Relaxed structures: P4/nmm ZrSiS(001) on Fm-3m Au(100)

5 cells of ZrSiS(001) on 8 of Au(100), with [2-10] along [001]; the film is strained by +3.8% and +3.8% in the plane and −2.2% along its normal. The learned potential PET-MAD placed the film on the substrate, for up to three pairs of terminations. DFT then relaxed up to 6 Å on each side of the interface, with the rest of the substrate held and the rest of the film rigid, and the same atoms of each slab alone.

The interface (48 Au, 20 S, 20 Si and 20 Zr atoms), relaxed in r2SCAN+rVV10:
108
Lattice="5.8147 5.8147 0 -5.8147 5.8147 0 0 0 40.32" pbc="T T F"
Au -1.451 4.355 6.946
Au 1.456 4.355 6.946
Au -4.358 7.262 6.946
Au -1.451 7.262 6.946
Au 1.456 7.262 6.946
Au 4.364 7.262 6.946
Au -1.451 10.17 6.946
Au 1.456 10.17 6.946
Au 0.001 2.9 8.983
Au -2.906 5.807 8.983
Au 0.001 5.807 8.983
Au 2.908 5.807 8.983
Au -2.906 8.715 8.983
Au 0.001 8.715 8.983
Au 2.908 8.715 8.983
Au 0.001 11.622 8.983
Au -1.447 1.457 11.051
Au -4.354 4.364 11.051
Au -1.447 4.364 11.051
Au 1.46 4.364 11.051
Au -4.354 7.271 11.051
Au -1.447 7.271 11.051
Au 1.46 7.271 11.051
Au -1.447 10.179 11.051
Au 0.006 0.005 13.088
Au -2.902 2.91 13.088
Au 0.016 2.929 13.094
Au -2.917 5.829 13.093
Au 0.006 5.82 13.088
Au 2.929 5.809 13.095
Au -2.9 8.727 13.109
Au -0.004 8.711 13.095
Au -1.458 1.463 15.129
Au 1.429 1.471 15.146
Au -4.348 4.361 15.127
Au -1.453 4.356 15.127
Au 1.471 4.395 15.15
Au -1.46 7.244 15.149
Au 1.463 7.28 15.13
Au -1.421 10.169 15.151
Au -2.906 8.719 17.125
Au 0.002 0.004 17.167
Au -2.902 2.918 17.197
Au 0.006 5.821 17.17
Au 0.005 2.788 17.258
Au -2.78 5.819 17.253
Au 2.788 5.817 17.259
Au 0.002 8.851 17.254
S 2.91 2.944 19.547
S -0.541 4.069 19.459
S -4.029 5.306 19.462
S 4.031 6.396 19.462
S 0.55 7.638 19.465
Zr 0.584 1.787 20.346
Zr -2.905 2.945 20.322
Zr 1.752 5.271 20.346
Zr -1.747 6.433 20.347
Zr -0.577 9.917 20.347
Si 0.003 0.038 22.471
Si -1.161 2.36 22.464
Si 1.164 3.526 22.479
Si -2.32 4.689 22.464
Si 3.492 4.691 22.479
Si 0.003 5.852 22.471
Si -3.486 7.013 22.479
Si 2.325 7.016 22.464
Si -1.158 8.178 22.48
Si 1.166 9.345 22.465
Zr 2.91 2.945 24.636
Zr -0.579 4.108 24.636
Zr -4.067 5.271 24.636
Zr 4.073 6.434 24.636
Zr 0.584 7.597 24.636
S 0.584 1.781 25.472
S -2.905 2.944 25.472
S 1.747 5.27 25.472
S -1.742 6.432 25.472
S -0.579 9.921 25.472
S 2.91 2.944 27.416
S -0.579 4.107 27.416
S -4.067 5.27 27.416
S 4.073 6.432 27.416
S 0.584 7.595 27.416
Zr 0.585 1.781 28.252
Zr -2.904 2.944 28.252
Zr 1.748 5.27 28.252
Zr -1.741 6.433 28.252
Zr -0.578 9.921 28.252
Si 0.002 0.037 30.385
Si -1.16 2.366 30.386
Si 1.165 3.526 30.385
Si -2.324 4.689 30.385
Si 3.491 4.691 30.386
Si 0.003 5.854 30.386
Si -3.486 7.017 30.386
Si 2.328 7.015 30.385
Si -1.161 8.178 30.385
Si 1.165 9.343 30.386
Zr 2.91 2.948 32.52
Zr -0.579 4.111 32.52
Zr -4.068 5.274 32.52
Zr 4.073 6.437 32.52
Zr 0.584 7.6 32.52
S 0.585 1.784 33.405
S -2.904 2.947 33.405
S 1.748 5.273 33.405
S -1.741 6.436 33.405
S -0.578 9.925 33.405

The strained slab of P4/nmm ZrSiS(001) alone (20 S, 20 Si and 20 Zr atoms), relaxed in r2SCAN+rVV10:
60
Lattice="5.8147 5.8147 0 -5.8147 5.8147 0 0 0 28" pbc="T T F"
S 2.909 2.946 6.97
S -0.58 4.109 6.971
S -4.069 5.272 6.971
S 4.072 6.435 6.971
S 0.583 7.598 6.971
Zr 0.583 1.784 7.902
Zr -2.906 2.946 7.902
Zr 1.746 5.272 7.902
Zr -1.743 6.435 7.902
Zr -0.58 9.924 7.902
Si 0.002 0.039 10.037
Si -1.161 2.365 10.037
Si 1.165 3.528 10.037
Si -2.324 4.691 10.037
Si 3.49 4.691 10.037
Si 0.001 5.854 10.036
Si -3.487 7.017 10.037
Si 2.328 7.017 10.037
Si -1.161 8.18 10.037
Si 1.164 9.342 10.037
Zr 2.909 2.946 12.199
Zr -0.58 4.109 12.199
Zr -4.069 5.272 12.199
Zr 4.072 6.435 12.199
Zr 0.583 7.598 12.199
S 0.583 1.782 13.035
S -2.906 2.945 13.035
S 1.746 5.271 13.035
S -1.743 6.434 13.035
S -0.58 9.923 13.035
S 2.909 2.945 14.979
S -0.58 4.108 14.979
S -4.069 5.271 14.979
S 4.072 6.434 14.979
S 0.583 7.597 14.979
Zr 0.584 1.782 15.814
Zr -2.905 2.945 15.814
Zr 1.747 5.271 15.814
Zr -1.742 6.434 15.814
Zr -0.579 9.923 15.814
Si 0 0.039 17.947
Si -1.162 2.367 17.949
Si 1.163 3.528 17.947
Si -2.325 4.691 17.947
Si 3.49 4.693 17.949
Si 0.001 5.856 17.949
Si -3.487 7.019 17.949
Si 2.326 7.016 17.947
Si -1.163 8.18 17.947
Si 1.164 9.345 17.949
Zr 2.909 2.95 20.082
Zr -0.58 4.113 20.082
Zr -4.069 5.276 20.082
Zr 4.072 6.439 20.082
Zr 0.583 7.602 20.082
S 0.583 1.786 20.967
S -2.905 2.949 20.967
S 1.746 5.275 20.967
S -1.742 6.438 20.967
S -0.58 9.927 20.967
